Relaxed point defects in YNbO4 (C2/c)

Each is one defect in a periodic cell, named by the atoms that it adds and removes. Nearby atoms may have rearranged, and its site needn't be the most stable one. Unless it was free, the lattice is the bulk crystal's, which may come from another functional.

Os in place of one Nb atom (Nb9O40OsY10, charge -3), loosely relaxed in r2SCAN:
60
Lattice="7.2411 5.4922 3.7761 7.2411 -5.4922 3.7761 3.2286 5.4922 -7.6013" pbc="T T T"
O 4.012 5.114 -6.515
O 5.696 3.179 -5.066
O 6.132 5.838 -4.979
Y 7.805 4.096 -4.861
Nb 4.225 4.318 -4.76
O 2.818 3.183 -4.343
O 7.556 2.302 -3.267
O 11.058 7.64 -3.274
Y 9.624 1.422 -2.879
O 11.56 5.095 -2.9
Os 9.637 6.171 -2.883
Nb 6.089 1.231 -2.847
O 7.707 5.094 -2.849
O 4.617 2.339 -2.481
O 11.693 2.3 -2.485
O 8.204 7.634 -2.496
O 9.39 3.144 -1.292
O 6.359 0.351 -1.165
Y 8.007 -1.536 -1.051
Y 4.381 4.106 -0.965
Nb 15.03 4.315 -0.997
Nb 8.115 4.501 -1.019
O 9.678 0.344 -0.871
Y 11.444 4.095 -0.896
O 2.423 0.355 -0.769
O 13.122 5.839 -0.776
O 9.825 5.854 -0.835
O 13.558 3.179 -0.691
O 6.573 3.284 -0.7
O 4.162 2.339 0.554
O 11.241 2.34 0.632
O 4.59 -0.325 0.691
O 11.696 -0.333 0.753
Y 6.313 1.492 0.799
O 15.244 5.111 0.756
Nb 9.784 1.149 0.919
Nb 2.689 1.231 0.914
Y 13.43 1.435 0.865
O 7.982 5.199 0.869
O 8.041 -0.291 0.974
Y 9.708 6.986 1.041
O 8.384 2.354 1.237
O 11.434 5.169 1.151
O 5.969 3.185 2.405
O 13.121 3.175 2.435
O 9.447 -2.203 2.549
O 6.191 0.368 2.674
O 10.005 0.413 2.688
Nb 11.635 4.246 2.808
Nb 7.893 -0.977 2.87
O 13.263 0.408 2.933
Y 8.021 3.957 2.894
O 6.631 -2.347 3.135
O 10.149 3.178 3.182
O 14.879 2.352 4.379
Nb 13.479 1.149 4.701
Y 9.84 1.438 4.758
O 11.57 -0.332 4.868
O 12.024 2.341 4.989
O 13.59 0.345 6.49

Os in place of one Nb atom (Nb9O40OsY10, charge -1, atomic moments summing to 1.9 μB), loosely relaxed in r2SCAN:
60
Lattice="7.2411 5.4922 3.7761 7.2411 -5.4922 3.7761 3.2286 5.4922 -7.6013" pbc="T T T"
O 4.029 5.157 -6.481
O 5.699 3.176 -5.079
O 6.168 5.843 -4.934
Y 7.802 4.1 -4.794
Nb 4.233 4.302 -4.75
O 2.797 3.197 -4.343
O 7.539 2.335 -3.221
O 11.059 7.764 -3.237
O 11.437 5.158 -3.037
Nb 6.088 1.2 -2.875
Y 9.626 1.431 -2.879
Os 9.626 6.447 -2.88
O 7.816 5.159 -2.721
O 4.636 2.33 -2.508
O 11.711 2.335 -2.536
O 8.193 7.763 -2.521
O 9.383 3.181 -1.301
O 6.309 0.336 -1.163
Y 7.971 -1.486 -1.046
Y 4.392 4.094 -0.966
Y 11.451 4.099 -0.964
Nb 15.021 4.3 -1.007
O 9.795 5.887 -1.002
Nb 7.961 4.352 -0.937
O 2.474 0.337 -0.769
O 9.598 0.357 -0.839
O 6.058 5.832 -0.813
O 13.083 5.844 -0.824
O 6.506 3.191 -0.672
O 13.554 3.175 -0.681
O 4.145 2.331 0.578
O 11.242 2.338 0.596
O 4.613 -0.346 0.744
O 15.223 5.156 0.723
O 11.704 -0.334 0.756
O 8.105 5.135 0.825
Nb 2.693 1.2 0.942
Nb 9.8 1.181 0.905
Y 6.258 1.424 0.878
Y 13.406 1.434 0.896
O 7.92 -0.358 1.019
Y 9.765 6.916 0.965
O 11.41 5.146 1.099
O 8.355 2.325 1.226
O 5.988 3.198 2.408
O 9.52 -2.301 2.516
O 13.091 3.155 2.465
O 9.966 0.34 2.658
Nb 8.064 -1.14 2.781
O 6.228 0.396 2.844
Nb 11.633 4.283 2.81
Y 8.055 4.007 2.889
O 6.642 -2.311 3.143
O 10.176 3.155 3.154
O 14.909 2.326 4.395
Nb 13.465 1.181 4.715
Y 9.859 1.434 4.724
O 11.561 -0.333 4.865
O 12.022 2.338 5.025
O 13.668 0.357 6.459

Os in place of one Nb atom (Nb9O40OsY10, charge +3), loosely relaxed in r2SCAN:
60
Lattice="7.2411 5.4922 3.7761 7.2411 -5.4922 3.7761 3.2286 5.4922 -7.6013" pbc="T T T"
O 3.963 5.111 -6.473
O 5.598 3.11 -5.145
O 6.136 5.779 -4.894
Y 7.698 4.001 -4.82
Nb 4.204 4.319 -4.73
O 2.745 3.211 -4.4
O 7.499 2.325 -3.207
O 10.856 7.701 -3.191
O 11.187 5.143 -3.05
Nb 6.046 1.172 -2.889
Y 9.614 1.43 -2.878
Os 9.614 6.488 -2.876
O 8.051 5.135 -2.702
O 4.629 2.349 -2.558
O 8.356 7.689 -2.558
O 11.725 2.323 -2.54
O 9.412 3.199 -1.274
O 6.285 0.338 -1.166
O 9.921 5.98 -1.184
Y 4.374 4.086 -0.964
Nb 15.019 4.319 -1.026
Y 7.913 -1.356 -0.948
Y 11.53 4.005 -0.937
Nb 7.906 4.232 -0.905
O 6.16 5.782 -0.858
O 13.095 5.781 -0.856
O 2.47 0.339 -0.763
O 9.525 0.398 -0.763
O 6.442 3.12 -0.676
O 13.628 3.111 -0.607
O 4.121 2.348 0.63
O 11.225 2.344 0.649
O 15.269 5.107 0.717
O 8.234 5.154 0.728
O 4.596 -0.349 0.757
O 11.652 -0.303 0.794
Y 13.254 1.391 0.901
Y 6.194 1.454 0.852
Nb 2.705 1.17 0.963
Nb 9.746 1.218 0.956
Y 9.797 6.949 0.998
O 7.764 -0.337 1.115
O 11.4 5.144 1.09
O 8.289 2.365 1.226
O 9.55 -2.368 2.522
O 13.104 3.136 2.469
O 6.009 3.212 2.468
O 9.836 0.296 2.701
Nb 8.091 -1.251 2.755
Y 8.083 4.137 2.794
Nb 11.618 4.257 2.812
O 6.092 0.482 3.032
O 6.587 -2.289 3.126
O 10.132 3.136 3.153
O 14.944 2.363 4.394
Nb 13.488 1.216 4.663
Y 9.977 1.39 4.722
O 11.585 -0.3 4.827
O 12.01 2.342 4.974
O 13.716 0.399 6.383

Os in place of one Nb atom (Nb9O40OsY10, charge -2, atomic moments summing to 1 μB), loosely relaxed in r2SCAN:
60
Lattice="7.2411 5.4922 3.7761 7.2411 -5.4922 3.7761 3.2286 5.4922 -7.6013" pbc="T T T"
O 4.047 5.147 -6.497
O 5.699 3.179 -5.073
O 6.161 5.842 -4.937
Y 7.81 4.1 -4.801
Nb 4.236 4.318 -4.748
O 2.819 3.181 -4.354
O 11.09 7.742 -3.304
O 7.537 2.336 -3.219
O 11.566 5.152 -2.971
Nb 6.081 1.216 -2.859
Y 9.627 1.429 -2.876
Os 9.694 6.381 -2.899
O 7.804 5.148 -2.732
O 4.613 2.328 -2.494
O 11.707 2.319 -2.507
O 8.22 7.761 -2.534
O 9.371 3.158 -1.298
O 6.313 0.338 -1.159
Y 7.998 -1.51 -1.053
Y 4.347 4.095 -0.961
Nb 15.027 4.296 -0.986
O 9.723 5.825 -0.959
O 9.655 0.345 -0.858
Y 11.427 4.102 -0.946
Nb 7.971 4.372 -0.947
O 2.447 0.354 -0.785
O 6.043 5.841 -0.82
O 13.097 5.853 -0.797
O 6.493 3.207 -0.676
O 13.544 3.188 -0.682
O 4.134 2.326 0.568
O 11.248 2.335 0.603
O 4.586 -0.345 0.722
O 15.227 5.157 0.742
O 11.71 -0.342 0.763
O 8.041 5.14 0.848
Nb 2.682 1.196 0.934
Nb 9.793 1.173 0.908
Y 6.269 1.425 0.863
Y 13.455 1.444 0.894
O 8.004 -0.31 0.993
Y 9.728 6.931 0.965
O 11.407 5.156 1.105
O 8.361 2.347 1.209
O 5.981 3.187 2.398
O 9.454 -2.247 2.5
O 13.107 3.164 2.452
O 9.997 0.388 2.669
Nb 7.985 -1.044 2.834
O 6.194 0.312 2.758
Nb 11.64 4.276 2.798
Y 8.05 3.994 2.886
O 6.64 -2.324 3.177
O 10.179 3.168 3.152
O 14.885 2.323 4.381
Nb 13.462 1.156 4.716
Y 9.868 1.448 4.741
O 11.57 -0.335 4.88
O 12.029 2.341 5.022
O 13.645 0.348 6.479

Os in place of one Nb atom (Nb9O40OsY10, charge +2, atomic moments summing to 0.9 μB), loosely relaxed in r2SCAN:
60
Lattice="7.2411 5.4922 3.7761 7.2411 -5.4922 3.7761 3.2286 5.4922 -7.6013" pbc="T T T"
O 3.985 5.136 -6.489
O 5.621 3.129 -5.139
O 6.143 5.801 -4.923
Y 7.715 4.028 -4.807
Nb 4.217 4.329 -4.745
O 2.767 3.218 -4.386
O 7.515 2.339 -3.209
O 10.926 7.737 -3.204
O 11.338 5.189 -3.057
Nb 6.068 1.184 -2.884
Y 9.625 1.439 -2.884
Os 9.624 6.544 -2.883
O 7.907 5.188 -2.71
O 11.734 2.34 -2.556
O 8.321 7.736 -2.558
O 4.638 2.342 -2.546
O 9.416 3.215 -1.304
O 6.299 0.342 -1.161
O 9.894 5.974 -1.203
Y 7.935 -1.365 -0.955
Y 11.535 4.028 -0.959
Y 4.391 4.093 -0.969
Nb 7.914 4.266 -0.955
Nb 15.032 4.327 -1.022
O 2.481 0.344 -0.78
O 9.547 0.393 -0.779
O 6.1 5.801 -0.828
O 13.104 5.803 -0.842
O 6.468 3.134 -0.679
O 13.629 3.128 -0.627
O 4.141 2.343 0.609
O 11.248 2.348 0.62
O 15.268 5.134 0.721
O 8.231 5.155 0.71
O 4.613 -0.344 0.755
O 11.693 -0.31 0.771
Nb 2.711 1.184 0.944
Nb 9.781 1.224 0.942
Y 13.313 1.389 0.901
Y 6.221 1.458 0.859
Y 9.8 6.95 0.976
O 7.793 -0.336 1.126
O 11.406 5.147 1.08
O 8.315 2.353 1.24
O 6.015 3.219 2.443
O 9.556 -2.357 2.515
O 13.111 3.148 2.466
O 9.922 0.31 2.666
Nb 8.109 -1.225 2.791
Y 8.088 4.127 2.789
Nb 11.632 4.271 2.805
O 6.123 0.484 3.038
O 6.607 -2.277 3.136
O 10.153 3.15 3.146
O 14.947 2.354 4.373
Nb 13.481 1.226 4.67
Y 9.948 1.39 4.712
O 11.567 -0.309 4.842
O 12.013 2.349 4.992
O 13.718 0.395 6.389

Os in place of one Nb atom (Nb23O96OsY24, charge +1, atomic moments summing to 1.9 μB), relaxed in r2SCAN:
144
Lattice="0.4703 -5.4922 11.3873 -7.0843 10.9844 0.0196 -7.0843 -10.9844 0.0196" pbc="T T T"
O -10.022 2.328 0.649
O -2.943 2.353 0.648
O -6.466 7.827 0.642
O -6.603 -3.209 0.68
O -6.173 -5.793 0.8
O -9.559 -0.358 0.818
O -2.491 -0.335 0.784
O -5.999 5.152 0.802
Y -7.93 -9.562 0.966
Os -7.931 -4.441 0.97
Y -11.459 -4.083 0.968
Y -4.403 -4.082 0.974
Nb -11.473 1.191 0.982
Nb -4.389 1.193 0.961
Y -7.932 1.413 0.977
Nb -7.931 6.703 0.973
O -9.689 -5.794 1.14
O -6.305 -0.356 1.131
O -9.864 5.152 1.144
O -13.369 -0.338 1.154
O -5.834 -8.632 1.274
O -9.258 -3.209 1.263
O -2.312 -3.157 1.28
O -5.841 2.329 1.297
O -8.161 -7.8 2.548
O -11.679 -2.333 2.525
O -4.657 -2.335 2.515
O -8.176 3.169 2.541
O -7.707 -5.097 2.693
O -4.185 0.344 2.694
O -11.256 0.351 2.713
O -7.722 5.842 2.693
Y -2.545 -1.407 2.849
Y -6.062 -6.923 2.877
Nb -9.634 -6.697 2.899
Y -9.604 -1.391 2.891
Nb -13.147 -1.201 2.873
Nb -6.084 -1.168 2.879
Y -6.09 4.084 2.862
Nb -9.625 4.307 2.873
O -7.993 -10.632 3.022
O -11.483 -5.166 3.021
O -4.465 -5.15 3.018
O -7.98 0.363 3.047
O -3.987 -7.826 3.188
O -0.441 -2.329 3.158
O -3.998 3.152 3.179
O -7.532 -2.292 3.251
O -6.322 -8.654 4.428
O -9.863 -3.164 4.432
O -2.789 -3.157 4.411
O -6.325 2.348 4.445
O -5.866 -11.334 4.583
O -9.372 -5.84 4.597
O -2.335 -5.829 4.583
O -5.861 -0.327 4.615
Nb -7.78 -9.79 4.752
Nb -11.319 -4.297 4.76
Nb -4.236 -4.297 4.75
Y -7.768 -4.04 4.803
Nb -7.771 1.203 4.783
Y -11.317 1.414 4.781
Y -4.235 1.412 4.766
Y -7.78 6.91 4.76
O -6.154 -5.825 4.918
O -9.684 -0.341 4.949
O -2.593 -0.34 4.917
O -6.128 5.163 4.914
O -9.226 -8.641 5.08
O -12.762 -3.149 5.082
O -5.675 -3.147 5.1
O -9.227 2.34 5.108
O -4.482 -7.813 6.329
O -0.931 -2.327 6.31
O -4.475 3.175 6.324
O -8.02 -2.32 6.355
O -7.558 -10.63 6.485
O -11.092 -5.134 6.486
O -4.03 -5.139 6.484
O -7.567 0.355 6.516
Y -5.929 -12.394 6.646
Y -9.465 -6.895 6.671
Y -2.386 -6.896 6.653
Nb -5.924 -6.663 6.653
Y -5.918 -1.397 6.672
Nb -9.469 -1.174 6.686
Nb -2.376 -1.178 6.652
Nb -5.928 4.311 6.651
O -7.828 -5.133 6.833
O -4.278 0.355 6.832
O -7.83 5.843 6.826
O -11.383 0.356 6.857
O -7.372 -7.813 6.98
O -10.919 -2.319 7
O -3.823 -2.318 6.989
O -7.375 3.167 6.997
O -9.713 -8.641 8.231
O -6.166 -3.149 8.236
O -13.25 -3.152 8.255
O -9.717 2.344 8.265
O -5.716 -5.833 8.394
O -9.271 -0.327 8.422
O -2.147 -0.335 8.388
O -5.706 5.153 8.382
Y -7.621 -9.535 8.522
Nb -0.528 -4.302 8.541
Nb -4.074 -9.791 8.567
Nb -7.62 -4.285 8.564
Y -11.155 -4.08 8.562
Y -4.077 -4.078 8.551
Nb -4.07 1.196 8.563
Y -7.614 1.422 8.575
O -6.019 -11.336 8.725
O -9.531 -5.82 8.721
O -2.441 -5.84 8.722
O -5.972 -0.334 8.736
O -5.53 -8.657 8.898
O -1.982 -3.162 8.873
O -9.07 -3.143 8.895
O -5.517 2.338 8.899
O -7.86 -7.786 10.08
O -11.395 -2.341 10.149
O -4.319 -2.334 10.128
O -7.866 3.165 10.152
O -3.911 -10.657 10.308
O -7.415 -5.129 10.297
O -0.312 -5.139 10.275
O -3.839 0.341 10.292
Nb -5.757 -12.187 10.426
Y -5.789 -6.885 10.445
Y -2.243 -1.431 10.429
Nb -9.307 -6.663 10.456
Nb -2.245 -6.691 10.453
Y -9.304 -1.408 10.475
Nb -5.767 -1.187 10.463
Y -5.762 4.086 10.457
O -7.683 -10.589 10.633
O -11.206 -5.149 10.635
O -4.137 -5.142 10.618
O -7.672 0.349 10.64
O -7.229 -13.29 10.778
O -10.735 -7.829 10.816
O -3.712 -7.823 10.806
O -7.217 -2.324 10.796

Os in place of one Nb atom (Nb23O96OsY24, atomic moments summing to 2.9 μB), relaxed in r2SCAN:
144
Lattice="0.4703 -5.4922 11.3873 -7.0843 10.9844 0.0196 -7.0843 -10.9844 0.0196" pbc="T T T"
O -6.559 -3.247 0.645
O -10.026 2.334 0.65
O -2.936 2.342 0.621
O -6.468 7.826 0.638
O -6.205 -5.823 0.813
O -9.559 -0.354 0.816
O -2.484 -0.342 0.784
O -5.997 5.149 0.798
Y -7.93 -9.562 0.965
Os -7.931 -4.512 0.972
Y -11.425 -4.072 0.963
Y -4.437 -4.07 0.978
Nb -11.479 1.195 0.987
Nb -4.383 1.195 0.955
Y -7.932 1.414 0.976
Nb -7.931 6.703 0.97
O -9.656 -5.824 1.128
O -6.304 -0.353 1.134
O -13.377 -0.343 1.15
O -9.867 5.151 1.145
O -5.842 -8.641 1.299
O -9.303 -3.247 1.3
O -2.311 -3.158 1.28
O -5.837 2.332 1.294
O -11.69 -2.338 2.53
O -4.638 -2.329 2.53
O -8.171 3.171 2.537
O -8.164 -7.816 2.566
O -11.254 0.342 2.707
O -4.175 0.354 2.688
O -7.717 5.84 2.691
O -7.72 -5.088 2.823
Y -2.541 -1.408 2.847
Y -6.087 -6.895 2.9
Nb -9.597 -6.666 2.916
Y -9.592 -1.439 2.86
Nb -13.149 -1.201 2.87
Nb -6.083 -1.178 2.875
Y -6.073 4.087 2.854
Nb -9.626 4.304 2.868
O -7.989 -10.635 3.021
O -11.467 -5.16 3.016
O -4.462 -5.146 3.026
O -7.984 0.364 3.038
O -3.991 -7.821 3.187
O -0.442 -2.331 3.162
O -3.969 3.178 3.176
O -7.526 -2.283 3.273
O -6.318 -8.654 4.432
O -2.784 -3.16 4.418
O -6.32 2.345 4.429
O -9.869 -3.16 4.461
O -5.861 -11.334 4.577
O -9.411 -5.848 4.647
O -2.329 -5.835 4.58
O -5.859 -0.324 4.608
Nb -7.777 -9.789 4.75
Nb -11.31 -4.309 4.769
Nb -4.233 -4.302 4.763
Y -7.767 -4.056 4.806
Nb -7.767 1.199 4.771
Y -11.309 1.41 4.768
Y -4.23 1.42 4.753
Y -7.776 6.903 4.757
O -9.672 -0.346 4.937
O -2.602 -0.342 4.905
O -6.128 5.153 4.911
O -6.124 -5.829 4.954
O -9.224 -8.646 5.094
O -12.762 -3.162 5.083
O -5.668 -3.149 5.108
O -9.221 2.336 5.099
O -4.468 -7.823 6.329
O -0.932 -2.337 6.301
O -4.478 3.169 6.324
O -8.017 -2.314 6.371
O -7.56 -10.646 6.47
O -11.115 -5.134 6.51
O -4.01 -5.143 6.497
O -7.567 0.355 6.508
Y -5.925 -12.402 6.63
Nb -2.385 -1.196 6.631
Y -9.47 -6.896 6.69
Y -2.382 -6.904 6.65
Nb -5.915 -6.68 6.678
Y -5.922 -1.399 6.669
Nb -9.472 -1.173 6.677
Nb -5.927 4.31 6.652
O -11.367 0.355 6.833
O -4.292 0.353 6.817
O -7.829 5.836 6.823
O -7.827 -5.141 6.856
O -7.377 -7.815 6.973
O -10.919 -2.323 7.003
O -3.834 -2.33 6.982
O -7.373 3.165 6.994
O -9.723 -8.647 8.229
O -13.256 -3.158 8.242
O -6.166 -3.153 8.242
O -9.715 2.335 8.256
O -5.71 -5.837 8.41
O -9.271 -0.331 8.42
O -2.176 -0.346 8.355
O -5.715 5.147 8.388
Y -7.622 -9.555 8.525
Nb -0.533 -4.306 8.538
Nb -4.08 -9.8 8.554
Nb -7.622 -4.286 8.578
Y -11.164 -4.071 8.577
Y -4.079 -4.084 8.559
Nb -4.077 1.187 8.551
Y -7.619 1.417 8.569
O -5.98 -11.344 8.677
O -9.541 -5.817 8.736
O -2.438 -5.842 8.719
O -5.979 -0.339 8.734
O -5.521 -8.652 8.87
O -1.984 -3.162 8.865
O -9.077 -3.147 8.912
O -5.525 2.332 8.889
O -7.865 -7.776 10.06
O -4.313 -2.33 10.125
O -7.865 3.163 10.143
O -11.425 -2.314 10.151
O -3.927 -10.648 10.31
O -7.407 -5.13 10.305
O -0.319 -5.141 10.274
O -3.843 0.341 10.285
Nb -5.795 -12.155 10.411
Nb -2.242 -6.69 10.45
Y -2.219 -1.405 10.409
O -7.671 -10.581 10.507
Y -5.8 -6.932 10.479
Nb -9.308 -6.673 10.464
Y -9.322 -1.403 10.476
Nb -5.765 -1.191 10.463
Y -5.766 4.084 10.455
O -4.134 -5.15 10.621
O -11.22 -5.138 10.641
O -7.677 0.349 10.637
O -7.226 -13.307 10.758
O -10.756 -7.824 10.802
O -3.699 -7.827 10.797
O -7.222 -2.321 10.798

Os in place of one Nb atom (Nb9O40OsY10, charge +3), relaxed in HSE06:
60
Lattice="7.2411 5.4922 3.7761 7.2411 -5.4922 3.7761 3.2286 5.4922 -7.6013" pbc="T T T"
O 3.964 5.108 -6.472
O 5.589 3.122 -5.154
O 6.131 5.779 -4.9
Y 7.694 3.993 -4.824
Nb 4.203 4.325 -4.736
O 2.749 3.227 -4.401
O 7.489 2.307 -3.217
O 10.852 7.683 -3.198
O 11.185 5.15 -3.054
Nb 6.045 1.161 -2.891
Y 9.613 1.43 -2.877
Os 9.612 6.493 -2.875
O 8.05 5.145 -2.699
O 4.636 2.328 -2.552
O 8.366 7.676 -2.552
O 11.737 2.307 -2.534
O 9.4 3.215 -1.28
O 6.282 0.345 -1.168
O 9.922 5.981 -1.198
Y 4.376 4.082 -0.965
Nb 15.021 4.325 -1.018
Y 7.906 -1.341 -0.934
Y 11.532 3.994 -0.93
Nb 7.903 4.245 -0.913
O 6.156 5.788 -0.856
O 13.098 5.78 -0.852
O 2.473 0.346 -0.762
O 9.525 0.4 -0.754
O 6.452 3.134 -0.666
O 13.636 3.123 -0.599
O 4.115 2.327 0.624
O 11.21 2.327 0.643
O 8.237 5.149 0.715
O 15.267 5.106 0.718
O 4.595 -0.354 0.753
O 11.65 -0.312 0.788
Y 6.196 1.46 0.848
Y 13.234 1.389 0.898
Nb 2.708 1.158 0.963
Nb 9.745 1.206 0.961
Y 9.797 6.952 1.001
O 7.76 -0.341 1.129
O 11.401 5.138 1.095
O 8.3 2.348 1.237
O 9.541 -2.355 2.511
O 6.004 3.227 2.47
O 13.091 3.154 2.463
O 9.841 0.299 2.7
Nb 8.092 -1.241 2.761
Y 8.089 4.152 2.78
Nb 11.618 4.27 2.812
O 6.086 0.487 3.047
O 6.598 -2.273 3.128
O 10.144 3.155 3.161
O 14.934 2.344 4.383
Nb 13.489 1.204 4.66
Y 10.001 1.388 4.725
O 11.587 -0.312 4.834
O 12.025 2.327 4.981
O 13.714 0.401 6.375

Os in place of one Nb atom (Nb9O40OsY10, charge +2, atomic moments summing to 0.9 μB), relaxed in HSE06:
60
Lattice="7.2411 5.4922 3.7761 7.2411 -5.4922 3.7761 3.2286 5.4922 -7.6013" pbc="T T T"
O 3.984 5.133 -6.486
O 5.612 3.143 -5.145
O 6.139 5.803 -4.927
Y 7.711 4.022 -4.81
Nb 4.218 4.337 -4.75
O 2.773 3.234 -4.384
O 7.505 2.323 -3.216
O 10.922 7.72 -3.207
O 11.342 5.188 -3.063
Nb 6.067 1.172 -2.884
Y 9.625 1.439 -2.883
Os 9.624 6.538 -2.883
O 7.906 5.188 -2.703
O 8.326 7.719 -2.556
O 4.647 2.324 -2.541
O 11.745 2.324 -2.55
O 9.405 3.231 -1.307
O 6.298 0.349 -1.163
O 9.901 5.975 -1.21
Y 11.538 4.021 -0.956
Y 4.39 4.092 -0.97
Nb 7.912 4.279 -0.956
Nb 15.032 4.335 -1.017
Y 7.931 -1.357 -0.948
O 2.482 0.351 -0.778
O 9.548 0.397 -0.772
O 6.098 5.807 -0.826
O 13.109 5.804 -0.838
O 6.475 3.15 -0.669
O 13.638 3.143 -0.62
O 4.133 2.325 0.603
O 11.236 2.332 0.613
O 15.266 5.132 0.719
O 8.232 5.153 0.703
O 4.61 -0.349 0.75
O 11.692 -0.317 0.764
Nb 2.713 1.172 0.944
Nb 9.78 1.214 0.944
Y 13.301 1.389 0.899
Y 6.222 1.462 0.857
Y 9.799 6.954 0.978
O 7.791 -0.34 1.132
O 11.41 5.142 1.085
O 8.326 2.338 1.248
O 6.008 3.235 2.443
O 9.547 -2.342 2.504
O 13.099 3.165 2.461
O 9.924 0.315 2.663
Nb 8.111 -1.214 2.791
Y 8.092 4.136 2.782
Nb 11.632 4.283 2.806
O 6.119 0.484 3.045
O 6.616 -2.26 3.14
O 10.164 3.167 3.152
O 14.937 2.338 4.365
Nb 13.482 1.215 4.668
Y 9.961 1.39 4.714
O 11.569 -0.317 4.848
O 12.025 2.333 5
O 13.716 0.398 6.382

Os in place of one Nb atom (Nb9O40OsY10, charge +1, atomic moments summing to 1.9 μB), loosely relaxed in HSE06:
60
Lattice="7.2411 5.4922 3.7761 7.2411 -5.4922 3.7761 3.2286 5.4922 -7.6013" pbc="T T T"
O 4.001 5.14 -6.479
O 5.641 3.161 -5.12
O 6.146 5.818 -4.931
Y 7.746 4.047 -4.797
Nb 4.227 4.326 -4.744
O 2.787 3.224 -4.36
O 7.516 2.324 -3.212
O 10.945 7.759 -3.177
O 11.372 5.192 -3.053
Nb 6.08 1.179 -2.873
Y 9.626 1.432 -2.879
Os 9.627 6.535 -2.879
O 7.881 5.191 -2.705
O 8.307 7.758 -2.58
O 4.647 2.314 -2.525
O 11.737 2.325 -2.545
O 9.392 3.201 -1.298
O 6.304 0.344 -1.155
O 9.859 5.887 -1.159
Y 7.948 -1.399 -0.975
Y 11.507 4.047 -0.961
Y 4.391 4.083 -0.966
Nb 15.026 4.326 -1.013
Nb 7.933 4.299 -0.949
O 2.478 0.345 -0.777
O 9.568 0.379 -0.786
O 6.085 5.814 -0.817
O 13.107 5.819 -0.827
O 6.493 3.167 -0.658
O 13.611 3.161 -0.638
O 4.135 2.314 0.594
O 11.241 2.326 0.611
O 8.193 5.132 0.749
O 15.251 5.139 0.722
O 4.611 -0.355 0.75
O 11.707 -0.325 0.763
Nb 2.702 1.178 0.94
Nb 9.791 1.203 0.934
Y 6.234 1.441 0.888
Y 13.342 1.407 0.898
Y 9.79 6.933 0.956
O 7.83 -0.359 1.094
O 11.412 5.137 1.093
O 8.337 2.318 1.256
O 5.997 3.224 2.426
O 9.531 -2.324 2.5
O 13.1 3.166 2.46
O 9.939 0.323 2.661
Nb 8.092 -1.192 2.791
Y 8.076 4.094 2.818
Nb 11.633 4.278 2.81
O 6.165 0.395 3.003
O 6.633 -2.291 3.142
O 10.166 3.167 3.159
O 14.928 2.317 4.365
Nb 13.474 1.202 4.686
Y 9.924 1.407 4.722
O 11.558 -0.324 4.856
O 12.024 2.326 5.01
O 13.698 0.379 6.406

Os in place of one Nb atom (Nb9O40OsY10, atomic moments summing to 2.9 μB), loosely relaxed in HSE06:
60
Lattice="7.2411 5.4922 3.7761 7.2411 -5.4922 3.7761 3.2286 5.4922 -7.6013" pbc="T T T"
O 4.007 5.136 -6.474
O 5.668 3.181 -5.102
O 6.157 5.834 -4.934
Y 7.784 4.083 -4.811
Nb 4.235 4.323 -4.739
O 2.8 3.229 -4.344
O 7.527 2.318 -3.228
O 10.994 7.721 -3.204
O 11.34 5.162 -3.037
Nb 6.087 1.189 -2.872
Y 9.626 1.436 -2.879
Os 9.626 6.46 -2.879
O 7.912 5.162 -2.721
O 8.258 7.721 -2.554
O 4.649 2.318 -2.511
O 11.725 2.319 -2.53
O 9.384 3.196 -1.287
O 6.321 0.342 -1.167
Y 7.967 -1.45 -1.019
Y 4.392 4.089 -0.966
Nb 15.018 4.322 -1.02
O 9.831 5.905 -1.021
Y 11.468 4.082 -0.947
Nb 7.959 4.338 -0.924
O 2.462 0.343 -0.766
O 9.591 0.378 -0.811
O 6.097 5.825 -0.821
O 13.095 5.834 -0.824
O 6.511 3.198 -0.67
O 13.584 3.181 -0.657
O 4.134 2.318 0.58
O 11.239 2.327 0.616
O 4.605 -0.353 0.73
O 15.245 5.135 0.716
O 11.708 -0.321 0.768
O 8.137 5.124 0.81
Nb 2.696 1.19 0.939
Nb 9.792 1.19 0.92
Y 6.243 1.43 0.88
Y 13.38 1.426 0.892
O 7.886 -0.369 1.034
Y 9.781 6.923 0.963
O 11.419 5.138 1.113
O 8.348 2.313 1.241
O 5.984 3.229 2.411
O 9.514 -2.294 2.514
O 13.1 3.163 2.457
O 9.927 0.333 2.666
Nb 8.066 -1.155 2.768
Nb 11.633 4.269 2.81
O 6.192 0.414 2.865
Y 8.058 4.042 2.862
O 6.64 -2.296 3.131
O 10.166 3.164 3.162
O 14.917 2.313 4.381
Nb 13.473 1.191 4.7
Y 9.885 1.426 4.728
O 11.557 -0.321 4.852
O 12.025 2.328 5.005
O 13.674 0.378 6.431
